Relaxed structures: CsVS2

Films of CsVS2 were cut with (001) or (100) faces. Each has the bulk's composition, and bare surfaces. Indices refer to the conventional cell of the ordered crystal (C2/c). The in-plane lattice was held at the bulk's, and all atoms relaxed.

CsVS2 (C2/c), spin-polarized, relaxed in PBEsol (GPAW):
{"group": "C2/c", "cell": {"a": 7.32, "b": 12.258, "c": 5.552, "beta": 111.67}, "sites": [["Cs", "4e", 0, 0.1514, 0.75], ["S", "8f", 0.1837, 0.4009, 0.5931], ["V", "4e", 0, 0.4983, 0.25]]}

The (001) surface of CsVS2 (C2/c), 10.3 Å film, spin-polarized, relaxed in r2SCAN (VASP):
16
Lattice="7.3055 -0.0089 0 -3.472 6.4277 0 0 0 22.3589" pbc="T T F"
S 0.465 3.781 6.413
Cs 2.145 0.534 7.008
V 2.162 4.624 7.387
S 5.672 0.279 8.295
S 3.344 3.496 8.985
Cs -0.394 3.322 9.916
V 3.145 5.514 9.925
S -2.191 6.395 10.553
S 1.939 5.425 11.806
Cs 3.614 2.07 12.443
V -3.397 6.306 12.434
S -0.123 1.896 13.374
S -2.451 5.113 14.064
V 1.059 0.768 14.972
Cs 1.076 4.858 15.351
S 2.755 1.611 15.946

The (001) surface of CsVS2 (C2/c), 10.3 Å film, spin-polarized, relaxed in PBEsol (GPAW):
16
Lattice="7.1387 -0.0002 0 -3.3853 6.285 0 0 0 22.3589" pbc="T T F"
S 0.478 3.669 6.471
Cs 2.12 0.489 7.089
V 2.175 4.497 7.424
S 5.583 0.288 8.264
S 3.29 3.354 9.013
Cs -0.366 3.226 9.921
V 3.082 5.38 9.929
S -2.089 6.242 10.57
S 1.857 5.323 11.789
Cs 3.519 2.054 12.438
V -3.315 6.184 12.43
S -0.137 1.926 13.346
S -2.429 4.992 14.095
V 0.978 0.783 14.935
Cs 1.033 4.791 15.27
S 2.675 1.61 15.888

The (100) surface of CsVS2 (C2/c), 10.2 Å film, spin-polarized, relaxed in r2SCAN (VASP):
24
Lattice="5.5656 0 0 0 12.5533 0 0 0 22.302" pbc="T T F"
S 4.103 1.289 6.526
S 1.32 11.265 6.526
V 2.698 0.017 7.709
V 5.481 12.536 7.709
Cs 0.019 4.156 7.906
Cs 2.802 8.397 7.906
S 1.295 1.204 9.018
S 4.078 11.349 9.018
S 2.744 5.059 9.871
S 5.527 7.494 9.871
Cs 4.101 1.861 11.151
V 1.318 6.246 11.151
V 4.101 6.308 11.151
Cs 1.318 10.692 11.151
S 5.458 5.059 12.431
S 2.675 7.494 12.431
S 1.341 1.204 13.284
S 4.124 11.349 13.284
Cs 2.617 4.156 14.396
Cs 5.4 8.397 14.396
V 5.503 0.017 14.593
V 2.72 12.536 14.593
S 4.099 1.289 15.776
S 1.316 11.265 15.776

The (100) surface of CsVS2 (C2/c), 10.2 Å film, spin-polarized, relaxed in PBEsol (GPAW):
24
Lattice="5.552 0 0 0 12.2579 0 0 0 22.302" pbc="T T F"
S 4.109 1.262 6.641
S 1.333 10.996 6.641
V 2.706 0.019 7.826
V 5.482 12.239 7.826
Cs 0.015 4.064 7.972
Cs 2.791 8.193 7.972
S 1.305 1.2 9.101
S 4.081 11.058 9.101
S 2.738 4.935 9.869
S 5.514 7.323 9.869
Cs 4.091 1.834 11.151
V 1.315 6.096 11.151
V 4.091 6.162 11.151
Cs 1.315 10.424 11.151
S 5.444 4.935 12.433
S 2.668 7.323 12.433
S 1.325 1.2 13.201
S 4.101 11.058 13.201
Cs 2.615 4.064 14.33
Cs 5.391 8.193 14.33
V 5.475 0.019 14.476
V 2.699 12.239 14.476
S 4.072 1.262 15.661
S 1.296 10.996 15.661
